Relaxed point defects in AgGaTeS (Cc)

Each is one defect in a periodic cell, named by the atoms that it adds and removes. Nearby atoms may have rearranged, and its site needn't be the most stable one. Unless it was free, the lattice is the bulk crystal's, which may come from another functional.

Ni in place of one Ga atom (Ag12Ga11NiS12Te12, charge -1, atomic moments summing to 1.7 μB), loosely relaxed in r2SCAN+rVV10:
48
Lattice="4.0274 8.545 -5.5661 -4.0274 8.545 5.5661 8.7504 -4.2725 5.5772" pbc="T T T"
Te 4.374 7.438 -4.15
Ni 2.465 12.015 -2.817
Ag 1.996 7.382 -2.685
Ga 6.57 7.612 -2.75
S 2.167 5.184 -1.405
Te 6.656 5.4 -1.375
Te 2.365 9.823 -1.448
S 6.414 9.42 -1.32
S 2.086 13.624 -1.341
Ga 0.346 5.166 0.012
Ag 4.251 5.555 0.001
Ga 4.484 9.486 -0.017
Ag 0.016 9.81 -0.009
Ga 0.299 13.775 0.038
Ga 8.834 5.278 0.083
Te 4.615 3.141 1.405
S 0.173 3.369 1.383
S 8.653 3.391 1.439
Te 0.361 7.4 1.372
S 4.381 7.657 1.417
Te 4.635 11.698 1.376
S 0.127 11.92 1.427
Te 8.974 7.398 1.527
Ag 6.509 7.235 2.739
Ag 6.483 -1.287 2.824
Ag 2.202 2.939 2.794
Ga 6.812 3.319 2.823
Ag -2.003 7.154 2.841
Ga 2.54 7.589 2.803
Ag 2.244 11.526 2.781
Ga -1.714 11.874 2.795
Ga 6.799 11.866 2.821
Te -1.643 9.648 4.141
Te 6.862 1.125 4.217
S 6.626 5.158 4.219
Te 2.583 5.385 4.197
S 2.382 9.43 4.206
Te 6.849 9.658 4.192
S 6.641 13.7 4.224
Ag 0.13 5.584 5.549
Ag 8.757 -2.972 5.566
Ga 4.781 5.189 5.607
Ga 0.529 9.486 5.584
Ag 4.471 9.857 5.585
Ag 4.468 1.197 5.664
S 4.64 3.365 7.018
Te 4.839 7.414 6.962
S 0.368 7.655 6.991

Ni in place of one Ga atom (Ag12Ga11NiS12Te12, charge +1, atomic moments summing to 1.7 μB), loosely relaxed in r2SCAN+rVV10:
48
Lattice="4.0274 8.545 -5.5661 -4.0274 8.545 5.5661 8.7504 -4.2725 5.5772" pbc="T T T"
Te 4.368 7.437 -4.151
Ni 2.4 11.935 -2.773
Ag 1.998 7.342 -2.678
Ga 6.586 7.607 -2.748
S 2.151 5.157 -1.385
Te 2.355 9.787 -1.414
S 2.117 13.616 -1.375
Te 6.65 5.414 -1.339
S 6.419 9.442 -1.344
Ag 0.042 1.327 0.037
Ga 0.295 5.185 -0.014
Ag 4.226 5.555 0.017
Ga 4.543 9.504 0.014
Ga 0.301 13.74 0.025
Ga 8.853 5.236 0.063
Te 4.584 3.142 1.402
S 0.081 3.404 1.437
Te 0.376 7.408 1.372
S 4.398 7.661 1.412
Te 4.608 11.718 1.404
S 0.145 11.908 1.434
S 8.667 3.387 1.455
Te 9.016 7.433 1.477
Ag 6.542 7.275 2.733
Ag 6.469 -1.317 2.813
Ag 2.151 2.953 2.774
Ga 6.79 3.325 2.803
Ag -1.989 7.156 2.822
Ga 2.563 7.602 2.816
Ag 2.232 11.549 2.831
Ga -1.722 11.857 2.787
Ga 6.825 11.884 2.8
Te 6.833 1.109 4.181
S 6.645 5.179 4.181
Te 2.586 5.378 4.17
S 2.394 9.439 4.216
Te -1.653 9.627 4.159
Te 6.863 9.666 4.177
S 6.677 13.7 4.241
Ag 0.152 5.574 5.544
Ag 4.451 1.248 5.625
Ga 4.793 5.211 5.575
Ag 8.722 5.522 5.605
Ga 0.544 9.477 5.59
Ag 4.492 9.846 5.598
S 4.662 3.38 6.996
Te 4.828 7.419 6.961
S 0.367 7.634 6.98

Ni in place of one Ga atom (Ag12Ga11NiS12Te12, charge +3), relaxed in r2SCAN+rVV10:
48
Lattice="4.0274 8.545 -5.5661 -4.0274 8.545 5.5661 8.7504 -4.2725 5.5772" pbc="T T T"
Te 4.356 7.413 -4.162
Ga 6.574 7.606 -2.767
Ni 2.403 11.897 -2.795
Ag 1.976 7.305 -2.714
Te 2.294 9.784 -1.451
S 2.166 5.147 -1.388
S 6.412 9.444 -1.351
S 2.138 13.547 -1.405
Te 6.642 5.418 -1.331
Ga 0.299 5.178 -0.038
Ga 8.856 5.204 0.034
Ag 4.225 5.562 0.022
Ga 4.529 9.528 0.002
Ga 0.321 13.692 0.027
Ag 0.052 1.311 0.061
Te 4.558 3.149 1.38
S 0.075 3.393 1.438
S 8.656 3.373 1.441
Te 0.375 7.399 1.359
S 4.39 7.675 1.396
Te 4.589 11.741 1.398
S 0.16 11.868 1.437
Te 9.06 7.43 1.469
Ag 6.568 7.262 2.681
Ag 6.465 -1.345 2.806
Ag 2.14 2.958 2.778
Ga 6.763 3.312 2.784
Ag -1.981 7.125 2.833
Ga 2.564 7.603 2.813
Ga -1.716 11.842 2.784
Ga 6.835 11.877 2.778
Ag 2.238 11.546 2.853
S 6.654 5.177 4.146
Te 6.823 1.076 4.176
Te 2.565 5.366 4.174
S 2.402 9.435 4.218
Te -1.665 9.602 4.152
Te 6.879 9.625 4.167
S 6.696 13.679 4.239
Ga 4.803 5.197 5.547
Ag 0.131 5.579 5.541
Ag 4.435 1.239 5.613
Ag 8.705 5.498 5.603
Ga 0.539 9.467 5.576
Ag 4.513 9.806 5.599
S 4.676 3.36 6.985
Te 4.826 7.402 6.955
S 0.364 7.624 6.973

Ni in place of one Ga atom (Ag12Ga11NiS12Te12, charge -3), loosely relaxed in r2SCAN+rVV10:
48
Lattice="4.0274 8.545 -5.5661 -4.0274 8.545 5.5661 8.7504 -4.2725 5.5772" pbc="T T T"
Te 4.337 7.486 -4.174
Ga 6.521 7.64 -2.772
Ni 2.37 12.01 -2.798
Ag 1.97 7.421 -2.631
Te 6.605 5.382 -1.46
Te 2.354 9.87 -1.487
S 2.169 5.192 -1.433
S 2.178 13.629 -1.4
S 6.36 9.425 -1.34
Ag 4.247 5.546 -0.012
Ga 4.396 9.376 -0.032
Ag 0.063 9.789 -0.008
Ga 0.424 13.831 -0.028
Ga 0.371 5.105 0.058
Ga 8.766 5.336 0.066
Te 4.626 11.661 1.309
Te 4.587 3.155 1.437
S 0.021 3.368 1.423
S 8.643 3.397 1.404
Te 0.339 7.387 1.396
S 0.133 11.949 1.37
Te 9.011 7.418 1.511
S 4.398 7.586 1.485
Ag 2.085 2.946 2.729
Ag 6.582 7.206 2.728
Ag 2.243 11.474 2.717
Ga 6.826 3.311 2.81
Ga 2.512 7.55 2.805
Ga 6.746 11.836 2.802
Ga -1.667 11.893 2.781
Ag 6.505 -1.265 2.871
Te -1.648 9.67 4.144
Te 6.865 1.153 4.247
S 6.64 5.142 4.233
Te 2.555 5.359 4.218
S 2.383 9.415 4.209
Te 6.889 9.639 4.184
S 6.599 13.67 4.201
Ag 8.715 -2.921 5.55
Ag 4.421 1.165 5.64
Ga 4.775 5.17 5.596
Ag 0.101 5.652 5.585
Ga 0.523 9.514 5.587
Ag 4.503 9.845 5.569
S 4.609 3.349 7.005
Te 4.851 7.398 6.967
S 0.375 7.705 7.028
Ag 6.682 2.888 8.416

Ni in place of one Ga atom (Ag12Ga11NiS12Te12, charge -2, atomic moments summing to 0.9 μB), loosely relaxed in r2SCAN+rVV10:
48
Lattice="4.0274 8.545 -5.5661 -4.0274 8.545 5.5661 8.7504 -4.2725 5.5772" pbc="T T T"
Te 4.353 7.461 -4.161
Ga 6.54 7.628 -2.756
Ni 2.443 12.012 -2.81
Ag 1.981 7.437 -2.657
S 2.159 5.206 -1.418
Te 6.626 5.386 -1.421
Te 2.409 9.854 -1.438
S 6.383 9.423 -1.328
S 2.138 13.606 -1.336
Ga 0.345 5.144 0.023
Ag 4.246 5.555 -0.004
Ga 4.461 9.432 0.009
Ag 0.054 9.806 -0.024
Ga 0.355 13.8 0.017
Ga 8.788 5.336 0.08
Te 4.612 3.158 1.421
S 0.153 3.394 1.414
S 8.648 3.413 1.421
Te 0.348 7.397 1.379
Te 4.643 11.682 1.371
S 0.123 11.932 1.41
Te 8.97 7.433 1.514
S 4.384 7.616 1.467
Ag 6.533 7.217 2.738
Ag 2.182 2.951 2.787
Ga 6.824 3.323 2.822
Ag -2.03 7.119 2.839
Ga 2.52 7.572 2.816
Ag 2.24 11.496 2.752
Ga -1.694 11.887 2.803
Ga 6.779 11.864 2.844
Ag 6.493 -1.271 2.857
Te -1.642 9.648 4.135
Te 6.849 1.148 4.239
S 6.633 5.153 4.238
Te 2.573 5.379 4.223
S 2.38 9.424 4.218
Te 6.871 9.647 4.196
S 6.621 13.7 4.238
Ag 8.75 -2.925 5.574
Ga 4.781 5.185 5.617
Ag 0.124 5.61 5.592
Ga 0.522 9.504 5.594
Ag 4.488 9.862 5.582
Ag 4.432 1.192 5.666
S 4.625 3.368 7.033
Te 4.846 7.416 6.976
S 0.37 7.686 7.018

Ni in place of one Ga atom (Ag12Ga11NiS12Te12, atomic moments summing to 2.4 μB), loosely relaxed in r2SCAN+rVV10:
48
Lattice="4.0274 8.545 -5.5661 -4.0274 8.545 5.5661 8.7504 -4.2725 5.5772" pbc="T T T"
Te 4.374 7.434 -4.154
Ga 6.576 7.613 -2.75
Ni 2.393 11.921 -2.754
Ag 1.988 7.312 -2.709
S 2.145 5.157 -1.372
Te 6.642 5.408 -1.366
Te 2.368 9.752 -1.432
S 2.133 13.64 -1.372
S 6.411 9.439 -1.342
Ag 0.025 1.324 0.017
Ga 0.293 5.174 0.011
Ag 4.236 5.561 0.008
Ga 4.529 9.488 0.014
Ag -0.002 9.797 0.017
Ga 0.329 13.757 0.024
Ga 8.831 5.252 0.056
Te 4.595 3.149 1.408
S 0.082 3.39 1.436
S 8.655 3.391 1.438
Te 0.373 7.404 1.377
S 4.396 7.656 1.425
Te 4.62 11.707 1.386
S 0.142 11.914 1.423
Te 8.997 7.416 1.483
Ag 6.48 -1.309 2.82
Ag 2.165 2.964 2.774
Ga 6.8 3.324 2.811
Ag -2.007 7.182 2.821
Ag 6.532 7.271 2.752
Ga 2.555 7.601 2.816
Ag 2.24 11.532 2.801
Ga -1.716 11.868 2.79
Ga 6.811 11.876 2.806
Te 6.843 1.12 4.189
S 6.646 5.171 4.195
Te 2.592 5.389 4.185
S 2.391 9.439 4.217
Te -1.648 9.648 4.158
Te 6.879 9.666 4.187
S 6.659 13.694 4.234
Ag 4.455 1.232 5.626
Ga 4.796 5.208 5.587
Ag 0.159 5.588 5.559
Ga 0.538 9.49 5.592
Ag 4.494 9.849 5.587
S 4.647 3.376 6.998
Te 4.838 7.418 6.962
S 0.37 7.656 6.992

Ni in place of one Ga atom (Ag12Ga11NiS12Te12, charge +2, atomic moments summing to 0.9 μB), loosely relaxed in r2SCAN+rVV10:
48
Lattice="4.0274 8.545 -5.5661 -4.0274 8.545 5.5661 8.7504 -4.2725 5.5772" pbc="T T T"
Te 4.371 7.43 -4.15
Ni 2.406 11.936 -2.781
Ag 1.999 7.334 -2.683
Ga 6.591 7.6 -2.749
S 2.166 5.156 -1.383
Te 2.308 9.802 -1.414
S 2.116 13.596 -1.382
Te 6.66 5.422 -1.319
S 6.418 9.442 -1.342
Ga 0.301 5.18 -0.032
Ag 4.232 5.561 0.027
Ga 4.538 9.532 0.008
Ga 0.289 13.731 0.027
Ag 0.045 1.325 0.063
Ga 8.872 5.217 0.059
Te 4.583 3.142 1.392
S 0.091 3.408 1.449
Te 0.377 7.413 1.36
S 4.386 7.678 1.401
Te 4.6 11.738 1.41
S 0.147 11.902 1.439
S 8.671 3.384 1.461
Te 9.039 7.43 1.475
Ag 6.547 7.277 2.704
Ag 6.459 -1.32 2.813
Ag 2.167 2.956 2.783
Ga 6.782 3.324 2.796
Ag -1.981 7.158 2.836
Ga 2.563 7.611 2.821
Ag 2.226 11.561 2.85
Ga -1.725 11.855 2.784
Ga 6.837 11.887 2.797
Te 6.826 1.098 4.18
S 6.643 5.187 4.163
Te 2.573 5.373 4.18
S 2.401 9.446 4.215
Te -1.658 9.624 4.167
Te 6.854 9.657 4.169
S 6.694 13.701 4.242
Ag 0.141 5.569 5.543
Ag 4.443 1.246 5.623
Ga 4.802 5.215 5.57
Ag 8.697 5.518 5.615
Ga 0.549 9.476 5.587
Ag 4.494 9.84 5.609
S 4.672 3.371 6.99
Te 4.822 7.416 6.965
S 0.365 7.628 6.97

Co in place of one Ga atom (Ag12CoGa11S12Te12, atomic moments summing to 2 μB), loosely relaxed in r2SCAN+rVV10:
48
Lattice="4.0274 8.545 -5.5661 -4.0274 8.545 5.5661 8.7504 -4.2725 5.5772" pbc="T T T"
Te 4.373 7.436 -4.162
Ga 6.57 7.606 -2.754
Co 2.359 11.927 -2.755
Ag 1.995 7.313 -2.712
S 2.15 5.154 -1.386
Te 6.63 5.399 -1.382
Te 2.342 9.739 -1.408
S 6.42 9.433 -1.343
S 2.162 13.641 -1.346
Ga 0.304 5.172 -0.001
Ga 8.818 5.243 0.032
Ag 4.232 5.563 0.004
Ga 4.541 9.516 0.008
Ga 0.326 13.764 0.024
Ag 0.017 1.352 0.05
Te 4.603 3.149 1.393
S 8.655 3.396 1.44
Te 0.387 7.413 1.36
Te 8.953 7.398 1.445
S 4.389 7.668 1.405
Te 4.645 11.707 1.412
S 0.141 11.916 1.42
S 0.094 3.423 1.472
Ag 6.519 7.261 2.737
Ag 6.482 -1.314 2.811
Ag 2.186 2.947 2.767
Ga 6.798 3.33 2.805
Ag -1.969 7.168 2.824
Ga 2.564 7.598 2.818
Ag 2.24 11.526 2.793
Ga -1.716 11.857 2.784
Ga 6.835 11.871 2.834
Te 6.842 1.116 4.191
S 6.63 5.176 4.196
Te 2.594 5.379 4.179
S 2.384 9.434 4.212
Te -1.663 9.648 4.165
Te 6.873 9.658 4.196
S 6.666 13.701 4.236
Ag 4.457 1.243 5.626
Ga 4.788 5.207 5.597
Ag 8.719 5.523 5.6
Ag 0.187 5.574 5.588
Ga 0.527 9.486 5.585
Ag 4.482 9.862 5.583
S 4.662 3.372 7.01
Te 4.837 7.424 6.956
S 0.367 7.66 6.995

Co in place of one Ga atom (Ag12CoGa11S12Te12, charge +2, atomic moments summing to 1.9 μB), loosely relaxed in r2SCAN+rVV10:
48
Lattice="4.0274 8.545 -5.5661 -4.0274 8.545 5.5661 8.7504 -4.2725 5.5772" pbc="T T T"
Te 4.371 7.448 -4.138
Co 2.379 11.925 -2.75
Ag 1.994 7.273 -2.717
Ga 6.594 7.607 -2.744
S 2.172 5.133 -1.387
Te 2.353 9.729 -1.447
S 2.122 13.627 -1.352
Te 6.637 5.414 -1.337
S 6.405 9.444 -1.335
Ga 0.317 5.188 -0.023
Ag 4.223 5.58 0.031
Ga 4.531 9.514 0.02
Ga 0.28 13.757 0.034
Ag 0.024 1.344 0.083
Ga 8.859 5.234 0.053
Te 4.58 3.156 1.39
Te 0.373 7.433 1.363
S 4.407 7.673 1.42
Te 4.595 11.728 1.431
S 0.153 11.904 1.417
S 0.105 3.436 1.455
S 8.672 3.404 1.46
Te 8.993 7.447 1.462
Ag 6.549 7.268 2.719
Ag 6.476 -1.344 2.799
Ag 2.187 2.954 2.78
Ga 6.775 3.33 2.787
Ag -1.973 7.164 2.826
Ga 2.57 7.618 2.815
Ga -1.709 11.836 2.784
Ga 6.842 11.886 2.792
Ag 2.211 11.562 2.865
Te 6.843 1.088 4.171
S 6.642 5.176 4.169
Te 2.565 5.377 4.169
S 2.386 9.44 4.218
Te -1.675 9.606 4.183
Te 6.835 9.652 4.175
S 6.688 13.689 4.246
Ag 4.464 1.248 5.6
Ga 4.795 5.221 5.566
Ag 8.736 5.541 5.564
Ag 0.161 5.552 5.554
Ga 0.541 9.472 5.601
Ag 4.472 9.862 5.616
S 4.673 3.378 6.976
Te 4.831 7.436 6.961
S 0.372 7.624 6.98

Co in place of one Ga atom (Ag12CoGa11S12Te12, charge -2, atomic moments summing to 1.9 μB), loosely relaxed in r2SCAN+rVV10:
48
Lattice="4.0274 8.545 -5.5661 -4.0274 8.545 5.5661 8.7504 -4.2725 5.5772" pbc="T T T"
Te 4.371 7.453 -4.155
Co 2.466 11.99 -2.867
Ga 6.554 7.628 -2.75
Ag 1.991 7.41 -2.668
Te 2.381 9.827 -1.453
S 2.172 5.199 -1.423
Te 6.63 5.385 -1.421
S 2.135 13.605 -1.379
S 6.408 9.421 -1.315
Ga 0.365 5.164 0.019
Ag 4.253 5.556 -0.011
Ga 4.454 9.445 -0.024
Ag 0.042 9.815 -0.026
Ga 0.374 13.795 0.01
Ga 8.79 5.306 0.074
Te 4.623 3.153 1.412
S 0.209 3.38 1.378
S 8.651 3.393 1.421
Te 0.344 7.405 1.376
S 4.375 7.633 1.442
Te 4.64 11.682 1.356
S 0.128 11.93 1.41
Te 8.944 7.39 1.523
Ag 6.502 7.22 2.746
Ag 2.246 11.499 2.748
Ag 6.5 -1.279 2.846
Ag 2.214 2.957 2.811
Ga 6.828 3.313 2.821
Ga 2.519 7.576 2.8
Ga -1.686 11.876 2.804
Ga 6.778 11.85 2.833
Ag -2.02 7.153 2.859
Te 6.863 1.136 4.238
S 6.629 5.147 4.229
Te 2.571 5.392 4.222
S 2.379 9.423 4.209
Te 6.874 9.647 4.203
Te -1.649 9.651 4.155
S 6.617 13.692 4.226
Ag 8.723 -2.958 5.576
Ga 4.78 5.179 5.613
Ag 0.1 5.615 5.57
Ga 0.525 9.495 5.588
Ag 4.485 9.849 5.576
Ag 4.458 1.182 5.685
S 4.629 3.367 7.031
Te 4.854 7.408 6.972
S 0.376 7.678 7.014

Co in place of one Ga atom (Ag12CoGa11S12Te12, charge -4, atomic moments summing to 3.3 μB), relaxed in r2SCAN+rVV10:
48
Lattice="4.0274 8.545 -5.5661 -4.0274 8.545 5.5661 8.7504 -4.2725 5.5772" pbc="T T T"
Te 4.379 7.451 -4.144
Co 2.526 12.016 -2.871
Ag 2.003 7.413 -2.679
Ga 6.524 7.521 -2.639
Te 2.381 9.844 -1.478
S 2.145 5.23 -1.406
Te 6.561 5.27 -1.32
S 6.358 9.415 -1.327
S 2.104 13.587 -1.329
Ga 0.334 5.208 0.028
Ga 4.446 9.475 -0.018
Ag 0.063 9.83 -0.029
Ga 0.316 13.785 0.017
Ga 8.776 5.25 0.094
Ag 4.172 5.41 0.076
S 0.266 3.389 1.343
S 4.388 7.608 1.337
Te 4.724 11.748 1.259
S 8.694 3.328 1.387
Te 0.307 7.434 1.398
Te 9.037 7.4 1.446
S 0.033 11.945 1.409
Te 4.619 3.081 1.505
Ag 2.265 11.633 2.524
Ag 6.543 7.285 2.579
Ga 2.557 7.604 2.734
Ga 6.868 3.361 2.784
Ga -1.825 11.901 2.797
Ag 2.211 3.094 2.925
Ga 6.765 11.718 2.88
Ag 6.479 -1.341 2.986
Ag -2.002 7.195 2.978
S 2.516 9.548 3.912
S 6.81 5.24 4.039
Te -1.62 9.718 4.177
Te 6.844 1.19 4.252
Te 2.568 5.529 4.274
Te 6.806 9.525 4.258
S 6.592 13.569 4.273
Ag 8.728 -2.949 5.529
Ag 0.054 5.786 5.524
Ga 4.942 5.112 5.623
Ga 0.709 9.365 5.557
Ag 4.375 9.807 5.55
Ag 4.382 1.216 5.677
Te 4.728 7.464 7.006
S 4.613 3.235 7.181
S 0.333 7.589 7.224

Co in place of one Ga atom (Ag12CoGa11S12Te12, charge -3, atomic moments summing to 2.6 μB), loosely relaxed in r2SCAN+rVV10:
48
Lattice="4.0274 8.545 -5.5661 -4.0274 8.545 5.5661 8.7504 -4.2725 5.5772" pbc="T T T"
Te 4.361 7.484 -4.137
Co 2.522 12.016 -2.872
Ag 1.976 7.432 -2.679
Ga 6.549 7.557 -2.704
S 2.139 5.208 -1.475
Te 2.392 9.859 -1.46
Te 6.606 5.276 -1.411
S 6.406 9.408 -1.335
S 2.119 13.639 -1.342
Ag 4.201 5.51 -0.07
Ga 0.361 5.176 0.001
Ga 4.485 9.429 -0.038
Ag 0.086 9.807 0.015
Ga 0.355 13.827 0.026
Ga 8.754 5.279 0.089
S 0.242 3.347 1.285
S 4.511 7.582 1.333
Te 4.658 11.679 1.305
S 8.62 3.382 1.446
Te 0.375 7.37 1.407
S 0.105 11.958 1.397
Te 8.996 7.386 1.535
Te 4.554 3.301 1.557
Ga 2.655 7.555 2.714
Ag 2.239 11.44 2.679
Ga 6.782 3.378 2.846
Ag 6.55 7.229 2.773
Ga 6.776 11.828 2.808
Ga -1.731 11.858 2.783
Ag 6.483 -1.315 2.881
Ag 2.125 3.007 2.888
Ag -2.014 7.182 2.886
S 2.427 9.37 4.09
Te 6.867 1.149 4.215
Te 6.86 9.65 4.218
Te -1.613 9.673 4.153
S 6.577 13.644 4.229
S 6.655 5.18 4.305
Te 2.534 5.432 4.275
Ag 8.722 -2.996 5.49
Ag 4.418 9.874 5.541
Ga 4.759 5.186 5.624
Ag 0.062 5.66 5.615
Ag 4.467 1.157 5.666
Ga 0.637 9.548 5.67
S 4.636 3.346 7.018
Te 4.802 7.431 6.952
S 0.348 7.654 7.112

Co in place of one Ga atom (Ag12CoGa11S12Te12, charge -1, atomic moments summing to 2.7 μB), loosely relaxed in r2SCAN+rVV10:
48
Lattice="4.0274 8.545 -5.5661 -4.0274 8.545 5.5661 8.7504 -4.2725 5.5772" pbc="T T T"
Te 4.369 7.433 -4.166
Ga 6.56 7.618 -2.758
Ag 1.978 7.301 -2.719
Co 2.377 11.923 -2.745
S 2.155 5.159 -1.381
Te 6.632 5.397 -1.402
Te 2.402 9.707 -1.427
S 2.152 13.672 -1.352
S 6.406 9.431 -1.342
Ag -0.004 1.342 0.029
Ga 0.319 5.176 0.024
Ga 8.808 5.27 0.048
Ag 4.248 5.569 0
Ga 4.516 9.463 0.012
Ag 0.029 9.812 -0.013
Ga 0.345 13.775 0.019
Te 4.606 3.155 1.407
S 0.109 3.412 1.441
S 8.646 3.393 1.419
Te 0.364 7.413 1.381
S 4.395 7.644 1.444
Te 4.636 11.688 1.382
S 0.136 11.922 1.414
Te 8.936 7.405 1.459
Ag 6.494 -1.295 2.829
Ag 2.183 2.961 2.776
Ga 6.811 3.327 2.81
Ag -2.012 7.198 2.827
Ag 6.522 7.251 2.761
Ga 2.541 7.59 2.811
Ag 2.24 11.515 2.777
Ga -1.707 11.868 2.793
Ga 6.807 11.868 2.817
Te 6.86 1.135 4.199
S 6.641 5.16 4.214
Te 2.595 5.386 4.195
S 2.381 9.431 4.213
Te -1.657 9.658 4.167
Te 6.879 9.663 4.195
S 6.647 13.695 4.227
Ag 4.458 1.221 5.625
Ga 4.793 5.197 5.597
Ag 0.175 5.592 5.584
Ga 0.529 9.497 5.592
Ag 4.487 9.85 5.575
S 4.64 3.371 7.003
Te 4.845 7.417 6.961
S 0.374 7.673 7.006

Co in place of one Ga atom (Ag12CoGa11S12Te12, charge +1, atomic moments summing to 1.2 μB), loosely relaxed in r2SCAN+rVV10:
48
Lattice="4.0274 8.545 -5.5661 -4.0274 8.545 5.5661 8.7504 -4.2725 5.5772" pbc="T T T"
Te 4.375 7.442 -4.142
Ga 6.598 7.6 -2.752
Co 2.389 11.935 -2.775
Ag 2.005 7.3 -2.7
S 2.165 5.143 -1.383
Te 6.652 5.404 -1.353
Te 2.349 9.752 -1.438
S 2.114 13.633 -1.367
S 6.408 9.433 -1.34
Ga 0.31 5.182 -0.019
Ag 4.236 5.561 0.015
Ga 4.528 9.512 0.011
Ga 0.288 13.749 0.03
Ag 0.023 1.332 0.061
Ga 8.868 5.228 0.058
Te 4.598 3.155 1.403
S 0.124 3.419 1.447
S 8.683 3.386 1.449
Te 0.372 7.419 1.371
S 4.405 7.665 1.404
Te 4.616 11.722 1.411
S 0.142 11.908 1.423
Te 8.978 7.426 1.456
Ag 6.54 7.261 2.71
Ag 6.468 -1.326 2.805
Ag 2.191 2.953 2.786
Ga 6.805 3.331 2.799
Ag -1.98 7.172 2.829
Ga 2.573 7.61 2.807
Ag 2.226 11.553 2.825
Ga -1.718 11.849 2.787
Ga 6.844 11.874 2.8
Te 6.841 1.105 4.179
S 6.643 5.182 4.176
Te 2.577 5.38 4.165
S 2.386 9.438 4.204
Te -1.664 9.619 4.176
Te 6.855 9.652 4.168
S 6.68 13.69 4.233
Ag 0.159 5.564 5.541
Ag 4.45 1.251 5.612
Ga 4.8 5.221 5.574
Ag 8.731 5.531 5.58
Ga 0.549 9.482 5.595
Ag 4.481 9.856 5.583
S 4.673 3.374 6.979
Te 4.832 7.428 6.966
S 0.376 7.63 6.97

Li in place of one Ga atom (Ag12Ga11LiS12Te12), loosely relaxed in r2SCAN+rVV10:
48
Lattice="4.0274 8.545 -5.5661 -4.0274 8.545 5.5661 8.7504 -4.2725 5.5772" pbc="T T T"
Te 4.293 7.444 -4.04
Ga 6.525 7.576 -2.721
Ag 1.906 7.275 -2.597
Te 2.401 9.716 -1.409
S 1.969 5.096 -1.338
Te 6.668 5.404 -1.308
S 2.097 13.791 -1.316
S 6.387 9.243 -1.136
Ag 4.109 5.636 -0.137
Ag 0.015 1.199 0.001
Ga 8.945 5.345 -0.014
Ag 0.082 9.882 0.026
Ga 4.397 9.356 0.087
Ga 0.387 13.824 0.094
S -0.703 3.336 1.15
Te 4.592 3.237 1.257
S 8.72 3.461 1.343
Te 0.241 7.364 1.346
Te 4.579 11.641 1.378
S 4.345 7.535 1.495
Te 9.569 7.502 1.451
S 0.147 11.965 1.477
Ga 6.819 3.453 2.624
Ga 6.801 11.845 2.701
Ga 2.428 7.503 2.763
Ga -1.747 11.872 2.776
Ag 2.243 11.506 2.868
Ag 6.273 7.331 3.052
Ag 2.956 2.794 3.362
Li -0.488 3.542 3.562
Te 6.73 1.198 3.886
S 6.695 13.675 4.101
S 6.701 5.165 4.177
Te 2.49 5.352 4.248
S 2.329 9.338 4.197
Te -1.692 9.674 4.165
Te 6.957 9.694 4.151
Ag 4.492 9.941 5.437
Ga 8.748 0.939 5.456
Ga 4.807 5.201 5.534
Ag 4.567 1.147 5.592
Ga 0.488 9.475 5.582
Ag 0.066 5.624 5.665
Te 4.872 7.45 6.846
S 4.643 3.359 6.909
S 0.328 7.703 7.048
Ag 2.512 7.177 8.237
Ag 6.646 2.985 8.4

Li in place of one Ga atom (Ag12Ga11LiS12Te12, charge +2), loosely relaxed in r2SCAN+rVV10:
48
Lattice="4.0274 8.545 -5.5661 -4.0274 8.545 5.5661 8.7504 -4.2725 5.5772" pbc="T T T"
Te 4.317 7.639 -4.103
Ga 6.516 7.572 -2.71
S 2.035 13.69 -1.429
S 2.029 5.02 -1.323
Te 6.671 5.392 -1.318
S 6.268 9.261 -1.148
Te 1.924 8.986 -0.75
Ag 4.161 5.586 -0.093
Ga 8.963 5.316 -0.029
Ga 0.348 14.013 0.037
Ga 4.429 9.229 0.289
Te 0.502 7.535 1.185
Te 4.494 11.655 1.218
Te 4.577 3.206 1.301
S -0.609 3.322 1.287
S 8.734 3.425 1.34
S 0.186 12.163 1.448
Te 9.64 7.397 1.539
S 4.493 7.41 1.641
Ga 6.835 3.323 2.592
Ga 6.742 11.848 2.599
Ga -1.735 11.879 2.695
Ag 10.737 2.811 2.799
Ag 2.258 11.522 2.827
Ga 2.586 7.5 2.897
Ag 6.544 7.289 3.137
Ag 2.935 2.823 3.407
Li -0.147 3.649 3.764
Te 6.729 1.128 3.976
Te -1.627 9.655 4.051
Te 6.905 9.745 4.115
S 6.684 13.636 4.052
S 6.626 5.026 4.156
S 2.342 9.394 4.192
Te 2.398 5.361 4.338
Ag 8.435 6.375 5.169
Ag 8.792 -2.915 5.404
Ag 4.468 9.938 5.436
Ga 8.81 0.852 5.455
Ag -0.172 5.999 5.49
Ag 4.493 1.01 5.626
Ga 4.775 5.154 5.557
Ga 0.491 9.493 5.58
Te 4.872 7.435 6.802
S 4.623 3.287 6.873
S 0.348 7.753 7.091
Ag 2.551 7.179 8.257
Ag 6.608 2.993 8.44

Li in place of one Ga atom (Ag12Ga11LiS12Te12, charge +1, atomic moments summing to 0.7 μB), loosely relaxed in r2SCAN+rVV10:
48
Lattice="4.0274 8.545 -5.5661 -4.0274 8.545 5.5661 8.7504 -4.2725 5.5772" pbc="T T T"
Te 4.281 7.521 -4.044
Ga 6.546 7.577 -2.712
Ag 1.919 7.275 -2.605
S 1.982 5.087 -1.36
Te 2.419 9.695 -1.403
Te 6.653 5.406 -1.306
S 2.062 13.773 -1.27
S 6.403 9.255 -1.146
Ag 4.101 5.621 -0.125
Ga 8.938 5.355 -0.016
Ga 4.454 9.335 0.107
Ag 0.068 9.852 0.051
Ga 0.318 13.822 0.109
S -0.689 3.346 1.153
Te 4.591 3.235 1.259
S 8.723 3.478 1.358
Te 0.244 7.354 1.36
Te 9.583 7.516 1.441
Te 4.56 11.631 1.366
S 4.354 7.519 1.497
S 0.147 11.955 1.472
Ga 6.812 3.445 2.625
Ga 6.802 11.846 2.69
Ga 2.444 7.51 2.779
Ga -1.761 11.84 2.769
Ag 2.237 11.519 2.88
Ag 6.285 7.314 3.048
Ag 2.95 2.812 3.355
Li -0.443 3.57 3.573
Te 6.723 1.186 3.878
Te 6.93 9.692 4.137
S 6.677 13.673 4.088
S 6.701 5.157 4.177
S 2.337 9.35 4.197
Te -1.68 9.644 4.162
Te 2.488 5.354 4.251
Ga 8.753 0.943 5.431
Ag 8.754 -3.028 5.515
Ga 4.805 5.207 5.533
Ag 4.489 9.95 5.455
Ag 4.571 1.172 5.597
Ga 0.502 9.478 5.586
Ag 0.064 5.619 5.664
Te 4.864 7.456 6.842
S 4.647 3.367 6.912
S 0.325 7.695 7.038
Ag 2.507 7.177 8.229
Ag 6.64 2.941 8.412
